Relaxed surfaces of SiZnBeO4 (R3)

Miller indices refer to the conventional cell with roughly a = 13.2 Å, c = 8.8 Å. A slab's termination, or an adsorbate's site, needn't be the most stable one. Unless it was free, the lattice is the bulk crystal's, which may come from another functional.

A (10-11) slab (12 Be, 48 O, 12 Si and 12 Zn atoms), relaxed in r2SCAN with the first 40 atoms held:
84
Lattice="8.1459 0 0 -2.5075 7.7503 0 0 0 28.5735" pbc="T T F"
Si -0.724 3.524 11.35
O 6.014 4.329 11.496
Be 6.83 0.584 11.616
O 3.998 2.589 11.606
O 5.612 7.368 11.902
O 0.092 7.62 11.857
O 7.222 2.082 12.074
O 0.471 4.354 12.102
Be 4.71 3.854 12.365
O 3.612 5.094 12.394
O 3.116 7.711 12.532
Zn 3.968 0.965 12.69
Si -1.197 7.413 12.826
Si 3.178 6.322 13.383
Be 0.363 5.068 13.572
O -0.979 6.004 13.612
O 1.232 0.893 13.904
Zn -0.303 2.1 13.913
O 5.183 3.522 13.912
O 1.676 5.99 13.963
O 3.735 1.42 14.616
O 0.201 3.861 14.696
Zn 5.724 5.246 14.67
O 4.179 6.487 14.662
O 6.378 1.395 14.976
Si 5.037 2.321 15.024
Be 2.216 1.099 15.197
Zn 1.427 6.477 15.845
Be 4.091 7.729 15.769
O -0.24 7.455 16.053
O 1.755 2.33 16.197
Si 0.658 3.553 16.236
O 4.886 3.02 16.493
O 6.35 5.317 16.514
O 7.904 0.018 16.72
O 2.775 7.572 16.729
O 1.37 4.836 16.953
Si -1.439 6.838 16.966
O -0.636 3.069 17.102
Be 6.094 3.879 17.252
O -0.395 6.989 7.035
Zn 3.561 0.133 7.626
O 6.194 4.847 7.786
O 5.399 0.167 7.907
O 0.699 4.737 7.962
Si -0.601 5.71 8.005
Be 4.921 4.619 8.513
Zn 6.26 2.109 8.969
O 4.623 3.139 9.011
Be 0.87 3.74 9.037
O 4.239 5.821 9.257
Si 3.216 7.099 9.281
O 3.132 1.024 9.521
O -0.687 6.354 9.579
O -0.413 3.19 9.774
O 2.182 3.49 9.856
Si 3.468 2.514 10.029
O 6.487 0.546 10.092
O 1.886 6.588 10.085
Be 0.403 7.335 10.274
Zn 5.812 6.036 10.514
Zn 2.091 4.966 11.141
Zn 3.235 2.621 17.447
Zn 7.686 1.394 18.099
Si 4.881 0.026 18.314
O 3.506 0.938 18.389
O -0.988 6.897 18.547
Be 1.932 4.935 18.622
O 3.246 4.047 18.705
O 5.823 4.275 18.812
Be 2.153 0.544 18.953
O 6.073 0.892 19.037
O 2.012 6.413 19.021
O 1.11 1.595 19.335
Zn -0.717 5.155 19.318
O 0.816 4.2 19.654
Si 4.505 4.043 19.752
Be 5.976 1.926 20.234
O 4.615 2.58 20.46
Si 0.667 2.746 20.461
O 7.268 2.503 20.758
O 4.207 5.042 20.991
Zn 3.052 3.805 21.71
O 1.608 2.754 21.763

A (21-31) slab (18 Be, 72 O, 18 Si and 18 Zn atoms), relaxed in r2SCAN with the first 46 atoms held:
126
Lattice="8.1459 0 0 0.6232 13.9098 0 0 0 25.3495" pbc="T T F"
Be 3.699 1.194 10.611
Be 0.96 9.458 10.644
Zn 5.737 12.531 10.838
Zn 2.593 6.759 10.931
O 4.775 9.363 11.027
O 2.052 4.886 11.134
O 7.614 0.696 11.176
O 4.988 0.5 11.341
Zn 6.442 8.412 11.335
Zn 0.837 2.061 11.352
O 2.266 9.967 11.449
O 5.216 5.571 11.644
O 7.791 9.801 11.554
O 2.492 1.112 11.715
Zn 4.712 3.655 11.845
Zn 2.091 11.84 11.931
Si 6.326 1 12.119
Si 3.576 9.284 12.126
O 6.248 2.604 12.439
O 3.219 7.74 12.494
O 6.014 11.573 12.506
Si 1.906 4.401 12.698
O 0.604 3.416 12.793
Si 7.422 10.803 12.781
O 3.612 12.684 12.902
O 8.617 11.897 13.018
Si 2.554 0.332 13.146
O 3.247 3.574 13.118
Si 5.673 6.072 13.133
O 6.385 7.542 13.114
O 6.543 0.171 13.503
Be 7.232 3.428 13.457
O 3.998 10.12 13.469
Be 4.71 11.595 13.496
O 1.755 5.739 13.621
O 6.77 4.993 13.709
O 1.053 0.334 13.815
Be 2.963 6.863 13.851
Be 8.509 13.25 13.936
O 4.379 6.086 14.125
O 7.222 9.915 14.128
O 3.556 1.114 14.172
Be 3.468 2.742 14.512
Be 6.83 8.387 14.478
Zn 8.245 5.815 14.706
Zn 5.1 0.043 14.799
O 1.534 1.207 7.133
O 7.829 3.063 7.283
O 2.612 7.449 7.254
O 5.229 7.576 7.251
O 8.106 11.717 7.328
Zn 1.095 13.255 7.319
Zn 3.325 1.371 7.596
O 4.599 2.69 7.611
Zn 1.966 5.833 7.666
Zn 6.598 8.696 7.688
O 2.76 12.273 7.812
O 8.119 7.64 7.852
Si 0.455 1.961 8.147
Si 3.918 7.802 8.121
Zn 2.221 10.398 8.098
Zn 7.019 4.344 8.262
O 7.823 0.607 8.637
O 2.786 4.384 8.602
O 3.763 9.402 8.556
Si 4.224 3.626 8.849
O 6.273 10.255 8.803
Si 7.633 11.19 8.78
O 0.473 5.423 9.046
O 5.42 4.738 9.117
O 3.336 0.319 9.271
Si 8.144 7.019 9.315
O 0.734 10.211 9.253
Si 3.202 12.786 9.301
O 0.98 2.768 9.531
O 3.997 6.921 9.548
Be 4.754 10.177 9.569
Be 1.581 4.267 9.679
O 7.413 12.404 9.849
O 4.256 11.697 9.905
O 6.666 7.001 10.016
Be 8.5 13.607 9.974
Be 5.312 6.099 10.051
O 4.054 2.758 10.232
O 1.86 12.859 10.231
O 1.01 7.783 10.348
O 7.265 2.622 14.874
O 2.591 7.907 15.022
O 5.193 12.074 14.985
Zn 0.799 1.733 15.115
O 8.136 7.696 15.174
Zn 4.021 9.191 15.22
O 4.775 3.246 15.293
O 2.162 3.081 15.468
O 8.316 12.805 15.526
O 5.683 8.304 15.616
Zn 7.882 10.919 15.626
Zn 4.595 5.107 15.805
Si 6.075 2.564 16.011
Si 1.303 8.175 16.014
O 1.213 9.808 16.301
O 5.671 1.038 16.378
O 0.422 4.859 16.4
O 3.757 10.616 16.623
Si 5.004 11.677 16.569
Si 1.819 4.082 16.726
O 6.185 5.918 16.713
O 0.818 0.764 16.92
O 2.996 5.18 16.916
Be 2.244 10.828 16.936
Be 7.155 4.746 17.023
Si 5.692 7.45 17.04
O 6.383 10.822 16.994
Si 0.669 13.201 17.073
O 6.549 3.387 17.295
Be 2.887 6.69 17.422
O 1.551 7.394 17.371
O 1.693 12.074 17.533
O 4.976 12.987 17.454
Be 6.249 13.847 17.508
O 4.2 7.401 17.579
Be 1.132 1.84 17.849
Be 6.656 9.641 17.802
O 1.604 3.174 18.053
O 6.666 8.242 18.07
O 7.584 13.415 18.061

A (11-20) slab (12 Be, 48 O, 12 Si and 12 Zn atoms), relaxed in r2SCAN with the first 36 atoms held:
84
Lattice="8.1459 0 0 3.1308 8.1675 0 0 0 27.3694" pbc="T T F"
O 4.152 0.704 11.343
O 6.543 6.032 11.289
O 1.642 1.436 11.428
O 2.988 4.517 11.421
O 3.556 7.179 11.432
O 9.199 6.323 11.486
O 7.167 1.34 11.599
O 5.391 3.352 11.599
O 7.993 3.879 11.896
Zn 5.818 0.012 12.064
Be 7.886 5.505 12.064
Si 6.799 2.803 12.205
Si 2.953 1.155 12.348
Be 4.087 3.839 12.46
Zn 5.1 6.533 12.491
O 3.374 2.527 13.135
O 5.726 8.137 13.403
O 4.56 4.979 13.557
O 7.724 5.824 13.682
O 6.599 2.659 13.812
O 5.761 0.089 14.043
Be 6.207 1.479 14.844
Zn 7.22 4.231 14.766
Si 8.181 6.971 14.755
Be 5.471 8.006 15.014
Zn 3.344 2.594 15.086
Si 4.413 5.292 15.164
O 4.262 6.908 15.343
O 1.976 1.308 15.578
O 6.887 7.452 15.623
O 3.111 4.47 15.715
O 7.496 1.214 15.816
O 8.755 3.587 15.787
O 9.278 6.293 15.774
O 5 1.93 15.856
O 5.755 4.763 15.926
O 2.086 1.729 7.091
O 6.945 0.057 7.296
O 3.294 4.184 7.536
Si 2.562 2.874 8.088
Zn 1.594 0.344 8.211
Zn 9.103 6.816 8.327
Be 3.628 5.25 8.525
Si 6.912 1.029 8.581
O 6.801 2.714 8.623
Be 7.931 3.826 8.716
O 7.659 5.415 8.866
O 9.38 3.398 8.988
O 3.594 2.208 9.231
O 5.049 5.257 9.196
O 6.218 7.656 9.157
O 2.511 6.013 9.289
O 5.604 0.42 9.367
O 8.296 0.683 9.404
Zn 5.154 3.283 9.634
Be 4.084 0.724 9.73
Si 6.364 6.11 9.651
Zn 1.5 3.297 10.936
Si 2.547 6.012 10.923
Be 0.339 0.609 10.986
Si 8.817 2.028 16.231
Be 9.715 4.812 16.308
Zn 10.787 7.472 16.278
Si 5.088 1.889 17.482
Be 5.975 4.714 17.579
Zn 7.153 7.269 17.605
O 0.912 1.933 17.85
O 9.797 4.791 17.915
O 5.538 0.425 17.999
O 6.058 3.067 18.039
O 7.321 5.4 18.012
O 3.568 2.235 18.07
Be 2.297 1.294 18.197
O 4.69 5.454 18.228
O 2.935 7.485 18.172
Zn 3.342 4.163 18.398
O 5.521 7.961 18.372
Be 9.682 7.624 18.808
Zn 7.689 2.707 18.995
Si 8.621 5.211 19.036
Si 4.317 6.93 18.987
O 8.944 6.641 19.632
O 8.423 3.994 20.049
O 4.084 6.89 20.496

A (01-12) slab (18 Be, 72 O, 18 Si and 18 Zn atoms), relaxed in r2SCAN with the first 45 atoms held:
126
Lattice="8.1459 0 0 0 13.1743 0 0 0 26.2383" pbc="T T F"
O 6.119 2.185 11.101
O 6.242 11.066 11.054
Be 0.96 9.233 11.274
O 0.739 10.855 11.347
O 4.775 8.85 11.372
Be 4.724 10.486 11.379
O 7.691 0.049 11.563
Si 3.576 7.845 11.822
O 8.119 4.377 11.881
Si 7.544 11.616 11.876
O 2.599 4.615 11.976
O 7.791 8.594 12.007
Be 2.871 1.542 12.089
Be 6.83 5.349 12.147
O 2.266 8.765 12.104
O 2.709 13.098 12.408
O 1.528 2.317 12.616
Si 5.685 2.707 12.588
O 5.623 4.337 12.598
Si 1.311 3.928 12.69
O 4.184 2.12 12.907
O 4.263 11.006 12.877
Zn 0.085 1.115 13.116
O 3.998 7.058 13.195
Zn 3.968 5.107 13.262
O 7.222 6.381 13.326
Si 7.422 7.988 13.47
O 7.393 11.437 13.492
Si 3.165 12.025 13.554
O 6.687 2.174 13.763
O 6.014 8.595 14.019
Zn 2.091 9.228 13.981
O 1.871 11.157 14.036
Zn 5.737 10.517 14.072
O 1.232 4.406 14.255
Be 4.71 7.733 14.507
O 0.471 8.297 14.547
Be 0.456 11.767 14.59
O 0.711 0.203 14.721
Zn 3.934 1.542 14.763
O 3.877 12.738 14.84
Zn 7.843 5.427 14.899
O 3.735 4.478 15.137
O 3.612 8.772 15.185
Be 6.599 2.646 15.358
O 7.111 2.399 6.944
O 0.509 4.623 7.069
O 3.166 4.3 7.17
Be 7.477 3.855 7.407
Be 3.247 2.862 7.498
O 2.008 6.751 7.467
Si 1.893 5.164 7.67
Si 6.145 1.726 7.946
O 2.108 1.975 7.935
O 2.356 10.847 7.907
O 5.003 11.408 7.905
O 4.639 2.155 8.043
Be 5.345 8.078 8.331
Be 1.287 11.772 8.338
O 5.31 6.589 8.428
O 4.103 8.957 8.425
O 8.009 11.031 8.402
Si 3.803 10.576 8.542
O 6.692 4.235 8.805
O 6.714 8.729 8.85
Si 8.071 9.517 8.846
Zn 2.701 7.653 8.881
O 6.578 0.635 9.032
Zn 6.238 11.877 9.179
O 1.485 12.959 9.29
Si 1.736 1.409 9.351
O 1.799 4.908 9.374
Si 5.666 5.389 9.412
O 1.072 8.845 9.68
Zn 0.199 4.051 9.948
O 0.37 2.068 9.962
Zn 4.482 2.678 10.004
O 4.365 4.576 9.963
O 3.73 10.95 10.186
Be 7.269 1.219 10.467
O 2.942 1.644 10.475
Be 2.936 5.218 10.46
O 3.225 6.831 10.616
O 6.438 6.06 10.73
Zn 6.396 7.976 10.787
Zn 2.265 12.02 10.83
Be 2.207 3.903 15.429
O 2.27 2.25 15.483
O 6.4 4.269 15.477
O 5.179 6.611 15.729
Si 1.035 1.281 15.896
Si 5.019 4.995 15.98
O 5.717 11.004 15.971
O 0.151 11.195 16.007
O 5.268 2.038 16.064
O 7.874 2.165 16.225
Be 0.397 8.193 16.228
Be 4.441 11.925 16.288
O 0.216 6.585 16.538
Si 3.139 9.24 16.689
O 1.606 4.385 16.809
O 7.171 8.935 16.8
Si 7.039 10.549 16.819
O 3.291 10.895 16.823
O 1.605 8.902 16.902
Zn 1.643 11.714 17.041
O 1.524 0.472 17.281
Zn 5.828 7.75 17.38
O 4.808 12.994 17.423
Si 4.983 1.431 17.535
O 4.826 4.609 17.579
Si 0.786 5.53 17.637
O 4.061 8.537 17.812
O 3.66 2.02 18.241
Zn 7.824 2.831 18.175
Be 2.18 1.528 18.298
Zn 2.848 3.882 18.294
O 7.553 4.834 18.296
O 7.17 11.165 18.316
Be 6.034 5.308 18.419
O 6.316 1.553 18.521
Zn 6.576 12.849 18.457
O 1.965 5.925 18.726
Zn 3.613 6.851 18.662
O 5.518 6.619 18.94
O 1.376 2.594 18.958
